Relaxed surfaces of HgS5Mg4 (C2/m)

Miller indices refer to the conventional cell with roughly a = 6.5 Å, b = 3.7 Å, c = 15.6 Å, beta = 91.1°. A slab's termination, or an adsorbate's site, needn't be the most stable one. Unless it was free, the lattice is the bulk crystal's, which may come from another functional.

A (10-1) slab (4 Hg, 16 Mg and 20 S atoms), relaxed in r2SCAN+rVV10:
40
Lattice="3.7053 0 0 0 16.7909 0 0 0 27.2062" pbc="T T F"
S 0 12.813 6.944
Mg 1.853 11.335 7.755
S 0 9.456 8.201
Hg 0 14.252 8.773
Mg 1.853 7.803 8.854
S 0 6 9.127
Mg 1.853 4.325 9.719
S 0 2.531 9.913
S 1.853 11.76 10.248
Mg 1.853 0.813 10.413
S 0 15.853 10.519
Mg 0 10.111 10.687
S 1.853 8.368 11.33
Mg 0 6.593 11.664
Hg 1.853 13.233 12.032
S 1.853 4.85 12.187
Mg 0 3.043 12.462
S 1.853 1.251 12.901
S 0 10.58 13.346
Mg 0 16.267 13.325
Mg 1.853 8.964 13.881
S 1.853 14.651 13.86
S 0 7.189 14.305
Mg 1.853 5.397 14.744
S 0 3.59 15.019
Hg 0 11.998 15.174
Mg 1.853 1.848 15.542
S 0 0.073 15.876
Mg 1.853 15.12 16.519
S 1.853 9.379 16.687
Mg 0 7.628 16.793
S 0 13.472 16.958
S 1.853 5.909 17.293
Mg 0 4.115 17.487
S 1.853 2.44 18.079
Mg 0 0.637 18.353
Hg 1.853 10.979 18.433
S 1.853 15.775 19.005
Mg 0 13.896 19.451
S 1.853 12.418 20.262

A (113) slab (4 Hg, 16 Mg and 20 S atoms), relaxed in r2SCAN+rVV10 with the first 20 atoms held:
40
Lattice="3.7483 0 0 1.4251 18.4684 0 0 0 23.5443" pbc="T T F"
S 2.521 16.468 9.885
Mg 4.46 14.718 10.085
S 2.558 12.891 10.175
Mg 4.447 11.063 10.293
Hg 0 0 10.41
S 2.587 9.234 10.41
Mg 0.726 7.406 10.526
S 2.615 5.578 10.644
Mg 0.714 3.751 10.734
S 2.653 2.001 10.934
S 4.437 14.75 12.61
Mg 2.628 13 12.811
S 4.475 11.173 12.9
Mg 2.616 9.346 13.018
S 0.755 7.517 13.135
Hg 3.342 16.751 13.135
Mg 2.643 5.688 13.251
S 0.784 3.861 13.369
Mg 2.63 2.034 13.459
S 0.821 0.284 13.659
S 4.094 18.075 6.795
S 4.366 14.557 7.435
Mg 2.331 16.463 7.42
Hg 1.756 1.645 7.491
S 4.438 10.908 7.657
Mg 2.512 12.787 7.688
S 0.707 7.273 7.893
Mg 2.576 9.139 7.925
S 0.841 3.759 8.064
Mg 2.614 5.515 8.126
Mg 4.476 11.236 15.418
S 2.501 12.992 15.481
Mg 0.766 7.612 15.619
S 2.635 9.478 15.652
Mg 0.83 3.964 15.857
S 2.652 5.843 15.888
Mg 1.011 0.288 16.124
S 2.724 2.194 16.109
Hg 1.586 15.106 16.053
S 4.421 17.145 16.75

A (20-1) slab (8 Hg, 32 Mg and 40 S atoms), relaxed in r2SCAN+rVV10:
80
Lattice="7.4107 0 0 1.8527 15.8899 0 0 0 27.1363" pbc="T T F"
S 1.853 13.99 6.945
S 5.559 13.95 6.905
S 7.412 7.895 7.152
Mg 3.705 12.674 8.009
Mg 7.412 12.681 8.009
Mg 1.612 6.478 8.214
Mg 5.801 6.479 8.215
Hg 5.557 15.702 8.425
S 3.706 5.093 8.575
Hg 1.858 15.652 8.568
S 7.411 4.734 8.846
S 5.519 10.942 8.81
S 1.887 10.951 8.815
Mg 7.41 9.283 9.184
Mg 1.867 3.284 9.601
Mg 5.545 3.283 9.6
Mg 3.703 9.494 9.806
S 3.706 1.658 9.915
S 7.412 1.59 10.077
S 1.876 7.689 10.399
S 5.536 7.689 10.4
S 3.712 13.539 10.42
S 7.401 13.564 10.395
Mg 3.706 6.024 11.06
Mg 1.824 12.002 11.135
Mg 5.584 11.986 11.129
Mg 7.41 5.991 11.195
S 1.884 4.314 11.895
S 5.528 4.314 11.894
Hg 3.726 15.311 11.918
Hg 7.389 15.329 11.903
S 7.411 10.364 12.029
S 3.705 10.388 12.128
Mg 7.413 2.619 12.666
Mg 3.705 2.699 12.808
Mg 1.82 8.723 12.79
Mg 5.59 8.723 12.791
S 1.86 1.142 13.479
S 5.553 1.146 13.477
S 7.411 7.042 13.565
S 3.705 7.071 13.571
S 1.846 12.97 13.657
S 5.563 12.966 13.66
Mg 1.885 5.39 14.346
Mg 5.526 5.389 14.345
Mg 7.411 11.414 14.328
Mg 3.703 11.493 14.47
S 7.411 3.724 15.008
S 3.705 3.749 15.108
S 1.821 9.799 15.241
S 5.588 9.799 15.242
Hg 1.832 14.692 15.218
Hg 5.579 14.673 15.234
Mg 3.706 8.122 15.941
Mg 1.881 2.11 16.001
Mg 5.532 2.126 16.007
Mg 7.41 8.089 16.077
S 3.715 0.549 16.741
S 7.404 0.573 16.716
S 1.83 6.424 16.737
S 5.58 6.424 16.736
S 3.704 12.523 17.059
S 7.41 12.455 17.221
Mg 7.413 4.619 17.331
Mg 1.838 10.829 17.535
Mg 5.571 10.829 17.536
Mg 3.706 4.83 17.952
S 1.819 3.162 18.321
S 5.597 3.171 18.327
S 3.705 9.379 18.29
S 7.41 9.02 18.561
Hg 3.7 14.351 18.568
Hg 7.412 14.301 18.711
Mg 2.093 7.635 18.922
Mg 5.315 7.634 18.922
Mg 3.704 1.432 19.127
Mg 7.411 1.438 19.127
S 3.704 6.217 19.985
S 1.852 0.123 20.191
S 5.557 0.163 20.232

A (112) slab (8 Hg, 32 Mg and 40 S atoms), relaxed in r2SCAN+rVV10:
80
Lattice="7.4965 0 0 -0.4064 16.9715 0 0 0 26.1822" pbc="T T F"
S 4.465 10.049 7.091
Mg 2.855 8.42 7.798
Mg 6.095 8.436 7.799
S 0.723 6.971 7.854
S 4.485 6.575 8.019
S 6.066 15.982 8.192
S 2.323 16.081 8.29
Hg 5.509 1.12 8.458
Hg 1.764 1.221 8.457
Mg 2.617 5.034 8.483
Mg 6.413 5.025 8.467
S 4.602 3.304 8.553
S 0.83 3.398 8.559
Mg 4.338 14.52 9.145
Mg 0.563 14.564 9.138
Mg 4.424 10.999 9.381
S 2.505 12.746 9.395
S 6.314 12.721 9.418
Mg 0.683 11.088 10
S 2.565 9.175 10.156
S 6.386 9.163 10.161
Mg 0.739 7.395 10.475
Mg 4.497 7.331 10.585
S 2.619 5.565 10.919
S 6.408 5.563 10.911
Mg 4.501 3.71 11.126
Mg 0.749 3.754 11.242
Hg 3.163 16.955 11.507
Hg 6.945 16.964 11.544
S 0.638 14.952 11.594
S 4.396 14.965 11.58
S 2.657 2.126 11.672
S 6.415 2.123 11.672
Mg 2.645 13.175 11.957
Mg 6.338 13.179 11.966
S 4.47 11.422 12.345
S 0.723 11.429 12.444
Mg 2.646 9.662 12.705
Mg 6.322 9.664 12.709
S 4.503 7.848 13.089
S 0.755 7.866 13.094
Mg 6.433 6.05 13.473
Mg 2.613 6.052 13.477
S 4.536 4.285 13.738
S 0.788 4.292 13.837
Mg 2.613 2.539 14.225
Mg 6.417 2.535 14.216
S 2.602 13.588 14.51
S 6.34 13.591 14.51
S 0.862 0.749 14.602
S 4.62 0.762 14.588
Hg 5.403 15.721 14.638
Hg 1.689 15.73 14.675
Mg 4.509 11.96 14.94
Mg 0.757 12.004 15.056
S 2.64 10.149 15.263
S 6.348 10.151 15.271
Mg 0.762 8.383 15.597
Mg 4.519 8.319 15.707
S 2.694 6.539 16.026
S 6.369 6.551 16.021
Mg 4.575 4.626 16.182
S 2.753 2.969 16.787
S 6.441 2.993 16.764
Mg 0.834 4.715 16.801
Mg 0.92 1.194 17.038
Mg 4.695 1.15 17.044
S 4.429 12.316 17.623
S 0.657 12.41 17.629
Mg 2.641 10.68 17.699
Mg 6.342 10.689 17.716
Hg 3.494 14.493 17.725
Hg -0.25 14.594 17.725
S 2.53 16.604 17.892
S 6.283 16.703 17.991
S 0.773 9.139 18.163
S 4.535 8.743 18.328
Mg 2.404 7.295 18.384
Mg 6.66 7.279 18.383
S 0.794 5.666 19.091
